Relaxed point defects in LaTlTe2 (R-3m)

Each is one defect in a periodic cell, named by the atoms that it adds and removes. Nearby atoms may have rearranged, and its site needn't be the most stable one. Unless it was free, the lattice is the bulk crystal's, which may come from another functional.

One interstitial H atom (HLa12Te24Tl12, charge +1), relaxed in r2SCAN:
49
Lattice="-9.3459 2.6979 -8.1097 -2.3365 -9.4427 -8.1097 -11.6823 1.349 8.1097" pbc="T T T"
Tl -11.69 -3.949 -12.264
Te -11.683 -6.681 -9.932
Te -6.987 -6.746 -9.945
Te -14.033 -2.708 -9.923
Te -9.339 -2.711 -9.927
H -11.691 -5.626 -8.536
La -11.677 -1.349 -8.151
La -18.74 -5.371 -8.145
La -9.173 -5.354 -8.074
La -14.182 -5.348 -8.062
Te -11.668 -4.105 -6.393
Te -9.334 -8.077 -6.337
Te -4.67 -8.092 -6.331
Te -21.054 -4.032 -6.322
Te -16.425 -4 -6.3
Te -6.94 -4.005 -6.296
Te -14.001 0.01 -6.323
Te -9.347 0.001 -6.33
Tl -11.768 1.332 -4.202
Tl -6.93 1.332 -4.199
Tl -11.672 -6.752 -4.068
Tl -16.342 -6.744 -4.062
Tl -7.004 -6.738 -4.065
Tl -18.722 -2.687 -4.054
Tl -16.364 1.353 -4.069
Tl -14.008 -2.69 -4.038
Tl -9.352 -2.686 -4.047
Tl -4.653 -2.68 -4.049
Te -14.002 -5.389 -1.839
Te -9.347 -5.374 -1.835
Te -16.344 -1.35 -1.841
Te -11.658 -1.314 -1.817
Te -7.044 -1.314 -1.835
Te -2.336 -1.35 -1.83
Te -18.702 2.698 -1.84
Te -14.049 2.707 -1.831
La -16.319 -4.046 -0.029
La -11.682 -4.037 -0.027
La -7.018 -4.017 -0.038
La -18.683 0.015 -0.034
La -14.02 0.011 -0.039
La -4.667 0.002 -0.035
La -9.345 -0.043 0.063
Te -14.01 -2.672 1.78
Te -9.349 -2.705 1.802
Te -16.363 1.375 1.791
Te -11.689 1.373 1.776
Tl -11.688 -1.341 4.043
La -11.685 1.352 8.072

One interstitial H atom (HLa23Te46Tl23, charge -1), loosely relaxed in r2SCAN:
93
Lattice="-14.0188 2.6979 -8.1097 0 -2.6979 -16.2193 -11.6823 -12.1406 0" pbc="T T T"
Te -23.372 -10.742 -22.559
Te -14.018 -2.682 -22.539
Tl -14.064 -5.425 -20.307
Tl -11.685 -1.284 -20.301
Tl -21.043 -9.491 -20.245
Tl -16.328 -9.414 -20.235
Tl -18.658 -5.394 -20.242
Tl -7.028 -1.372 -20.227
Te -11.686 -4.043 -18.414
Te -21.07 -12.215 -17.968
Te -16.362 -12.134 -18
Te -18.721 -8.124 -18.015
Te -13.985 -8.029 -17.968
Te -9.382 -8.012 -17.971
Te -16.271 -4.057 -17.978
Te -7.081 -4.044 -17.969
Te -13.981 -0.059 -17.967
La -11.699 -14.81 -16.214
La -23.361 -10.775 -16.21
La -18.73 -10.838 -16.208
La -14.014 -10.746 -16.197
La -9.369 -10.722 -16.209
La -16.381 -6.763 -16.216
La -21.03 -6.742 -16.209
La -6.995 -6.747 -16.201
La -4.731 -2.693 -16.194
La -11.681 -6.447 -16.145
La -9.606 -2.852 -16.146
La -13.762 -2.85 -16.147
H -11.686 -4.048 -15.588
Te -14.034 -13.475 -14.412
Te -16.387 -9.472 -14.408
Te -6.994 -9.461 -14.394
Te -21.018 -9.428 -14.399
Te -11.684 -9.347 -14.429
Te -18.709 -5.399 -14.396
Te -4.645 -5.394 -14.396
Te -16.264 -1.403 -14.425
Te -7.101 -1.399 -14.429
Te -14.153 -5.482 -14.296
Te -9.216 -5.471 -14.284
Te -11.682 -1.197 -14.289
Tl -16.397 -12.171 -12.18
Tl -11.686 -12.135 -12.162
Tl -23.366 -8.086 -12.154
Tl -18.691 -8.087 -12.154
Tl -11.688 -4.052 -12.173
Tl -14.031 -8.164 -12.145
Tl -9.33 -8.136 -12.143
Tl -2.292 -4.053 -12.127
Tl -16.394 -4.032 -12.145
Tl -6.958 -4.029 -12.137
Tl -14.066 0.032 -12.137
Tl -9.311 0.032 -12.136
Te -18.678 -10.779 -9.878
Te -14.025 -10.829 -9.879
Te -9.352 -10.786 -9.898
Te -16.359 -6.76 -9.894
Te -21.056 -6.724 -9.905
Te -11.684 -6.748 -9.912
Te -6.98 -6.743 -9.899
Te -18.695 -2.699 -9.898
Te -14.016 -2.688 -9.908
Te -9.339 -2.692 -9.903
Te -4.636 -2.702 -9.883
Te -11.691 1.369 -9.89
La -21.028 -9.422 -8.101
La -16.344 -9.449 -8.078
La -11.687 -9.446 -8.102
La -18.704 -5.409 -8.11
La -14.018 -5.396 -8.119
La -9.329 -5.402 -8.121
La -4.601 -5.416 -8.102
La -6.992 -1.353 -8.101
La -2.295 -1.396 -8.079
La -16.354 -1.341 -8.108
La -11.678 -1.341 -8.104
Te -11.682 -12.126 -6.287
Te -18.685 -8.097 -6.283
Te -14.008 -8.081 -6.293
Te -9.35 -8.086 -6.303
Te -16.373 -4.061 -6.337
Te -11.669 -4.053 -6.329
Te -6.966 -4.07 -6.34
Te -9.333 0.006 -6.319
Te -4.656 -0.021 -6.292
Tl -9.288 -2.72 -4.083
Tl -14.026 -10.782 -4.038
Tl -11.681 -6.696 -4.011
Tl -7.045 -6.711 -4.028
Tl -4.674 -2.708 -4.045
Te -11.693 -9.409 -1.791
Te -2.373 -1.324 -1.774

One interstitial H atom (HLa23Te46Tl23, atomic moments summing to 0.6 μB), relaxed in r2SCAN:
93
Lattice="-14.0188 2.6979 -8.1097 0 -2.6979 -16.2193 -11.6823 -12.1406 0" pbc="T T T"
Te -23.358 -10.792 -22.528
Te -14.01 -2.702 -22.537
Tl -18.691 -13.484 -20.273
Tl -21.021 -9.446 -20.274
Tl -16.348 -9.443 -20.271
Tl -18.689 -5.394 -20.27
Tl -14.012 -5.394 -20.274
Tl -11.641 -1.374 -20.309
Te -14.024 -0.103 -18.124
Te -21.062 -12.129 -18.016
Te -16.372 -12.128 -18.006
Te -18.698 -8.088 -18.021
Te -14.019 -8.087 -18.017
Te -9.347 -8.093 -18.024
Te -16.349 -4.049 -18.013
Te -11.686 -4.045 -18.018
Te -7.022 -4.035 -18.018
La -23.465 -10.767 -16.229
La -18.732 -10.786 -16.216
La -14.025 -10.782 -16.213
La -9.343 -10.79 -16.219
La -16.363 -6.75 -16.222
La -21.035 -6.745 -16.22
La -11.675 -6.744 -16.222
La -7.012 -6.739 -16.228
La -14.016 -2.722 -16.198
La -9.361 -2.675 -16.218
La -4.681 -2.692 -16.219
Te -14.015 -13.49 -14.418
Te -21.06 -9.436 -14.424
Te -16.367 -9.445 -14.42
Te -11.676 -9.441 -14.415
Te -7.004 -9.439 -14.422
Te -18.69 -5.393 -14.425
Te -14.016 -5.411 -14.415
Te -9.341 -5.389 -14.426
Te -4.674 -5.401 -14.426
Te -16.331 -1.344 -14.421
Te -11.705 -1.342 -14.416
Te -7.014 -1.346 -14.416
Tl -16.354 -12.143 -12.165
Tl -11.674 -12.118 -12.186
Tl -18.705 -8.094 -12.171
Tl -14.024 -8.093 -12.164
Tl -9.335 -8.077 -12.168
Tl -2.367 -4.078 -12.198
Tl -16.358 -4.045 -12.165
Tl -11.675 -4.044 -12.162
Tl -6.991 -4.039 -12.157
Tl -9.357 0.005 -12.17
Tl -23.341 -8.066 -12.132
Tl -14.021 -0.011 -12.131
Te -18.691 -10.791 -9.915
Te -14.021 -10.774 -9.932
Te -9.34 -10.767 -9.931
Te -11.68 -6.755 -9.904
Te -21.025 -6.739 -9.903
Te -16.359 -6.744 -9.908
Te -7 -6.735 -9.905
Te -18.693 -2.693 -9.911
Te -14.021 -2.702 -9.906
Te -9.332 -2.695 -9.907
Te -4.631 -2.686 -9.905
Te -11.681 1.354 -9.902
H -11.697 -12.955 -8.685
La -16.344 -9.453 -8.113
La -11.681 -9.466 -8.122
La -21.017 -9.446 -8.105
La -18.687 -5.396 -8.106
La -14.015 -5.405 -8.111
La -9.339 -5.399 -8.108
La -4.657 -5.382 -8.112
La -11.673 -1.357 -8.114
La -6.97 -1.35 -8.114
La -16.353 -1.348 -8.112
La -2.231 -1.318 -8.109
Te -18.677 -8.097 -6.311
Te -14.008 -8.1 -6.317
Te -9.351 -8.098 -6.319
Te -11.677 -4.053 -6.312
Te -16.347 -4.049 -6.308
Te -6.999 -4.049 -6.312
Te -9.326 -0.01 -6.319
Te -4.641 0.001 -6.32
Te -11.675 -12.092 -6.158
Tl -11.684 -6.75 -4.059
Tl -7.011 -6.746 -4.064
Tl -9.345 -2.698 -4.06
Tl -4.669 -2.688 -4.062
Tl -14.052 -10.767 -4.024
Te -11.689 -9.435 -1.79
Te -2.342 -1.343 -1.795
La -11.681 -12.138 0.001
